Relaxed structures from a DFT study of the etch step (*Si)2(*SiF)Si• + HCl(g) → (*Si)2(*SiF)SiCl + H(g) (the dangling bond taking Cl from HCl) on Si(100)-(2×1), with one F on each dimer atom

They can include metastable forms, forms that only their symmetry keeps from distorting, and reference structures, such as a clean host or a free molecule. Many lattices were held, and may come from another functional. Learned potentials proposed many of the starting structures, and made any amorphous part.

A slab (1 Cl, 7 F, 17 H and 56 Si atoms, net moment 1 μB), relaxed in r2SCAN+rVV10 with the first 32 atoms held:
81
Lattice="10.8715 0 0 0 10.8715 0 0 0 27.5" pbc="T T F"
H 0.806 0.806 6.004
H 6.24 0.804 6
H 1.912 1.912 6.004
H 7.35 1.914 6
H 3.523 3.523 6.004
H 8.957 3.522 6
H 4.63 4.63 6.004
H 10.068 4.632 6
H 0.804 6.24 6
H 6.241 6.241 6.004
H 1.914 7.35 6
H 7.348 7.348 6.004
H 3.522 8.957 6
H 8.959 8.959 6.004
H 4.632 10.068 6
H 10.066 10.066 6.004
Si 0 0 6.927
Si 5.436 0 6.927
Si 2.718 2.718 6.927
Si 8.154 2.718 6.927
Si 0 5.436 6.927
Si 5.436 5.436 6.927
Si 2.718 8.154 6.927
Si 8.154 8.154 6.927
Si 4.077 1.359 8.286
Si 9.513 1.359 8.286
Si 1.359 4.077 8.286
Si 6.795 4.077 8.286
Si 4.077 6.795 8.286
Si 9.513 6.795 8.286
Si 1.359 9.513 8.286
Si 6.795 9.513 8.286
Si 8.132 0.02 9.642
Si 5.449 2.704 9.643
Si 10.851 2.741 9.64
Si 8.179 5.416 9.639
Si 2.696 5.454 9.643
Si 0.018 8.133 9.642
Si 5.421 8.172 9.641
Si 2.739 10.848 9.637
Si 1.359 1.357 10.915
Si 4.069 4.078 10.937
Si 6.804 6.795 10.925
Si 9.507 9.507 10.927
Si 6.793 1.365 11.063
Si 9.518 4.084 11.071
Si 1.352 6.789 11.069
Si 4.077 9.509 11.062
Si 10.866 0.005 12.236
Si 5.436 5.444 12.249
Si 2.701 2.717 12.255
Si 8.158 8.148 12.265
Si 5.43 0.005 12.448
Si 8.15 2.732 12.452
Si 0.001 5.438 12.481
Si 2.714 8.148 12.45
Si 9.567 1.314 13.704
Si 4.016 1.418 13.714
Si 1.415 4.017 13.743
Si 6.738 4.147 13.721
Si 4.126 6.738 13.72
Si 6.838 9.461 13.713
Si 1.302 9.575 13.699
Si 9.456 6.85 13.759
Si 2.217 0.496 14.911
Si 0.502 2.196 14.925
Si 4.932 3.225 14.912
Si 3.241 4.915 14.889
Si 7.627 5.953 14.941
Si 5.92 7.665 14.922
Si 10.354 8.703 14.897
Si 8.636 10.393 14.901
F 2.598 0.09 16.416
F 5.34 2.81 16.407
F 5.522 8.053 16.428
F 10.748 8.409 16.446
F 8.261 10.772 16.414
F 0.11 2.503 16.452
F 7.952 5.575 16.465
Cl 0.33 5.387 17.013
H 0.265 6.67 17.094

A slab (1 Cl, 7 F, 17 H and 56 Si atoms, net moment 1 μB), relaxed in r2SCAN+rVV10 with the first 32 atoms held:
81
Lattice="10.8715 0 0 0 10.8715 0 0 0 27.5" pbc="T T F"
H 0.806 0.806 6.004
H 6.24 0.804 6
H 1.912 1.912 6.004
H 7.35 1.914 6
H 3.523 3.523 6.004
H 8.957 3.522 6
H 4.63 4.63 6.004
H 10.068 4.632 6
H 0.804 6.24 6
H 6.241 6.241 6.004
H 1.914 7.35 6
H 7.348 7.348 6.004
H 3.522 8.957 6
H 8.959 8.959 6.004
H 4.632 10.068 6
H 10.066 10.066 6.004
Si 0 0 6.927
Si 5.436 0 6.927
Si 2.718 2.718 6.927
Si 8.154 2.718 6.927
Si 0 5.436 6.927
Si 5.436 5.436 6.927
Si 2.718 8.154 6.927
Si 8.154 8.154 6.927
Si 4.077 1.359 8.286
Si 9.513 1.359 8.286
Si 1.359 4.077 8.286
Si 6.795 4.077 8.286
Si 4.077 6.795 8.286
Si 9.513 6.795 8.286
Si 1.359 9.513 8.286
Si 6.795 9.513 8.286
Si 8.134 0.019 9.642
Si 5.456 2.697 9.641
Si 10.852 2.737 9.641
Si 8.176 5.415 9.64
Si 2.698 5.455 9.641
Si 0.019 8.134 9.642
Si 5.417 8.174 9.641
Si 2.739 10.849 9.64
Si 1.359 1.355 10.922
Si 4.076 4.075 10.926
Si 6.798 6.795 10.923
Si 9.511 9.511 10.929
Si 6.794 1.358 11.068
Si 9.513 4.076 11.068
Si 1.358 6.794 11.067
Si 4.077 9.512 11.068
Si 2.715 2.713 12.247
Si 5.439 5.437 12.245
Si 0 -0.001 12.251
Si 8.153 8.152 12.256
Si 5.435 0 12.461
Si 8.152 2.718 12.458
Si 0 5.436 12.459
Si 2.717 8.152 12.459
Si 9.569 1.302 13.721
Si 4.016 1.416 13.723
Si 1.417 4.016 13.717
Si 6.736 4.135 13.721
Si 4.136 6.734 13.715
Si 9.456 6.849 13.726
Si 6.849 9.455 13.725
Si 1.302 9.568 13.724
Si 2.212 0.502 14.928
Si 0.502 2.216 14.926
Si 4.926 3.226 14.921
Si 3.217 4.936 14.921
Si 7.648 5.938 14.927
Si 5.934 7.649 14.927
Si 10.369 8.656 14.927
Si 8.657 10.369 14.926
F 2.603 0.114 16.434
F 0.111 2.608 16.431
F 5.314 2.839 16.428
F 8.035 5.545 16.433
F 5.54 8.039 16.432
F 10.757 8.269 16.435
F 8.268 10.76 16.431
Cl 2.716 5.443 16.852
H 1.345 7.284 18.708

A slab (1 Cl, 7 F, 17 H and 56 Si atoms, net moment 1 μB), relaxed in r2SCAN+rVV10 with the first 32 atoms held:
81
Lattice="10.8715 0 0 0 10.8715 0 0 0 27.5" pbc="T T F"
H 0.806 0.806 6.004
H 6.24 0.804 6
H 1.912 1.912 6.004
H 7.35 1.914 6
H 3.523 3.523 6.004
H 8.957 3.522 6
H 4.63 4.63 6.004
H 10.068 4.632 6
H 0.804 6.24 6
H 6.241 6.241 6.004
H 1.914 7.35 6
H 7.348 7.348 6.004
H 3.522 8.957 6
H 8.959 8.959 6.004
H 4.632 10.068 6
H 10.066 10.066 6.004
Si 0 0 6.927
Si 5.436 0 6.927
Si 2.718 2.718 6.927
Si 8.154 2.718 6.927
Si 0 5.436 6.927
Si 5.436 5.436 6.927
Si 2.718 8.154 6.927
Si 8.154 8.154 6.927
Si 4.077 1.359 8.286
Si 9.513 1.359 8.286
Si 1.359 4.077 8.286
Si 6.795 4.077 8.286
Si 4.077 6.795 8.286
Si 9.513 6.795 8.286
Si 1.359 9.513 8.286
Si 6.795 9.513 8.286
Si 8.133 0.019 9.642
Si 5.45 2.703 9.642
Si 10.851 2.741 9.64
Si 8.177 5.417 9.639
Si 2.695 5.455 9.642
Si 0.018 8.133 9.642
Si 5.421 8.171 9.642
Si 2.74 10.847 9.637
Si 1.36 1.357 10.913
Si 4.071 4.079 10.933
Si 6.805 6.797 10.928
Si 9.507 9.506 10.93
Si 6.793 1.363 11.062
Si 9.519 4.086 11.069
Si 1.354 6.791 11.07
Si 4.077 9.508 11.063
Si 10.869 0.005 12.236
Si 2.705 2.716 12.25
Si 5.432 5.446 12.248
Si 8.162 8.145 12.271
Si 5.431 0.002 12.448
Si 8.149 2.733 12.446
Si 10.869 5.443 12.48
Si 2.714 8.149 12.454
Si 9.56 1.31 13.698
Si 4.018 1.417 13.711
Si 1.418 4.022 13.732
Si 6.738 4.148 13.713
Si 4.127 6.739 13.725
Si 6.841 9.459 13.715
Si 1.298 9.573 13.702
Si 9.463 6.855 13.77
Si 2.219 0.494 14.906
Si 0.504 2.193 14.896
Si 4.935 3.225 14.907
Si 3.241 4.913 14.888
Si 7.634 5.945 14.939
Si 5.928 7.661 14.926
Si 10.362 8.702 14.925
Si 8.64 10.39 14.904
F 2.595 0.111 16.418
F 0.112 2.529 16.436
F 5.343 2.812 16.402
F 5.539 8.051 16.434
F 8.258 10.79 16.411
F 7.958 5.535 16.456
F 10.763 8.437 16.457
Cl 0.345 5.616 16.998
H 0.203 4.341 17.095

A slab (1 Cl, 7 F, 17 H and 56 Si atoms, net moment 1 μB), relaxed in r2SCAN+rVV10 with the first 32 atoms held:
81
Lattice="10.8715 0 0 0 10.8715 0 0 0 27.5" pbc="T T F"
H 0.806 0.806 6.004
H 6.24 0.804 6
H 1.912 1.912 6.004
H 7.35 1.914 6
H 3.523 3.523 6.004
H 8.957 3.522 6
H 4.63 4.63 6.004
H 10.068 4.632 6
H 0.804 6.24 6
H 6.241 6.241 6.004
H 1.914 7.35 6
H 7.348 7.348 6.004
H 3.522 8.957 6
H 8.959 8.959 6.004
H 4.632 10.068 6
H 10.066 10.066 6.004
Si 0 0 6.927
Si 5.436 0 6.927
Si 2.718 2.718 6.927
Si 8.154 2.718 6.927
Si 0 5.436 6.927
Si 5.436 5.436 6.927
Si 2.718 8.154 6.927
Si 8.154 8.154 6.927
Si 4.077 1.359 8.286
Si 9.513 1.359 8.286
Si 1.359 4.077 8.286
Si 6.795 4.077 8.286
Si 4.077 6.795 8.286
Si 9.513 6.795 8.286
Si 1.359 9.513 8.286
Si 6.795 9.513 8.286
Si 8.134 0.02 9.64
Si 5.45 2.705 9.643
Si 10.852 2.735 9.641
Si 8.176 5.416 9.636
Si 2.699 5.456 9.643
Si 0.023 8.133 9.642
Si 5.413 8.174 9.641
Si 2.737 10.847 9.638
Si 1.355 1.348 10.923
Si 4.075 4.084 10.938
Si 6.797 6.796 10.916
Si 9.517 9.514 10.924
Si 6.79 1.361 11.06
Si 9.515 4.081 11.063
Si 1.366 6.799 11.071
Si 4.064 9.504 11.069
Si 2.709 2.714 12.248
Si 8.154 8.154 12.236
Si 5.434 5.454 12.258
Si 0.004 10.864 12.261
Si 5.423 -0.001 12.442
Si 8.148 2.726 12.443
Si 0.004 5.443 12.454
Si 2.713 8.151 12.486
Si 9.561 1.315 13.704
Si 4.01 1.409 13.714
Si 1.41 4.021 13.719
Si 6.738 4.137 13.711
Si 9.454 6.855 13.711
Si 6.839 9.457 13.69
Si 4.144 6.749 13.755
Si 1.284 9.555 13.76
Si 2.197 0.515 14.914
Si 0.486 2.223 14.92
Si 4.937 3.211 14.908
Si 3.247 4.9 14.865
Si 7.661 5.932 14.912
Si 5.975 7.658 14.932
Si 10.304 8.678 14.93
Si 8.619 10.396 14.89
F 2.59 0.151 16.446
F 0.107 2.604 16.433
F 5.341 2.801 16.406
F 8.055 5.538 16.417
F 8.221 10.787 16.394
F 5.719 8.079 16.458
F 10.533 8.33 16.479
Cl 2.651 7.828 16.803
H 2.689 9.082 17.088

A slab (1 Cl, 7 F, 17 H and 56 Si atoms, net moment 1 μB), relaxed in r2SCAN+rVV10 with the first 32 atoms held:
81
Lattice="10.8715 0 0 0 10.8715 0 0 0 27.5" pbc="T T F"
H 0.806 0.806 6.004
H 6.24 0.804 6
H 1.912 1.912 6.004
H 7.35 1.914 6
H 3.523 3.523 6.004
H 8.957 3.522 6
H 4.63 4.63 6.004
H 10.068 4.632 6
H 0.804 6.24 6
H 6.241 6.241 6.004
H 1.914 7.35 6
H 7.348 7.348 6.004
H 3.522 8.957 6
H 8.959 8.959 6.004
H 4.632 10.068 6
H 10.066 10.066 6.004
Si 0 0 6.927
Si 5.436 0 6.927
Si 2.718 2.718 6.927
Si 8.154 2.718 6.927
Si 0 5.436 6.927
Si 5.436 5.436 6.927
Si 2.718 8.154 6.927
Si 8.154 8.154 6.927
Si 4.077 1.359 8.286
Si 9.513 1.359 8.286
Si 1.359 4.077 8.286
Si 6.795 4.077 8.286
Si 4.077 6.795 8.286
Si 9.513 6.795 8.286
Si 1.359 9.513 8.286
Si 6.795 9.513 8.286
Si 8.134 0.021 9.642
Si 5.449 2.704 9.643
Si 10.854 2.733 9.642
Si 8.178 5.414 9.636
Si 2.697 5.459 9.642
Si 0.021 8.135 9.642
Si 5.412 8.175 9.64
Si 2.737 10.848 9.64
Si 1.357 1.349 10.928
Si 4.071 4.083 10.934
Si 6.797 6.794 10.913
Si 9.518 9.518 10.928
Si 6.79 1.362 11.063
Si 9.517 4.077 11.064
Si 1.363 6.802 11.07
Si 4.067 9.506 11.07
Si 5.436 5.45 12.249
Si 8.149 8.156 12.235
Si 2.705 2.721 12.25
Si 0.008 10.863 12.27
Si 5.42 0.006 12.447
Si 8.151 2.723 12.45
Si 0.005 5.439 12.453
Si 2.71 8.157 12.482
Si 9.565 1.313 13.715
Si 4.006 1.417 13.715
Si 1.416 4.029 13.726
Si 6.733 4.137 13.71
Si 4.13 6.735 13.733
Si 9.452 6.855 13.701
Si 6.843 9.465 13.698
Si 1.298 9.564 13.771
Si 2.207 0.523 14.94
Si 0.491 2.228 14.926
Si 4.927 3.222 14.909
Si 3.239 4.915 14.897
Si 7.659 5.934 14.905
Si 5.96 7.648 14.895
Si 10.323 8.663 14.924
Si 8.635 10.385 14.905
F 0.099 2.614 16.433
F 5.344 2.812 16.402
F 8.045 5.558 16.416
F 5.628 8.043 16.436
F 8.235 10.765 16.411
F 2.618 0.207 16.458
F 10.589 8.261 16.456
Cl 2.536 7.833 16.977
H 3.811 7.972 17.081
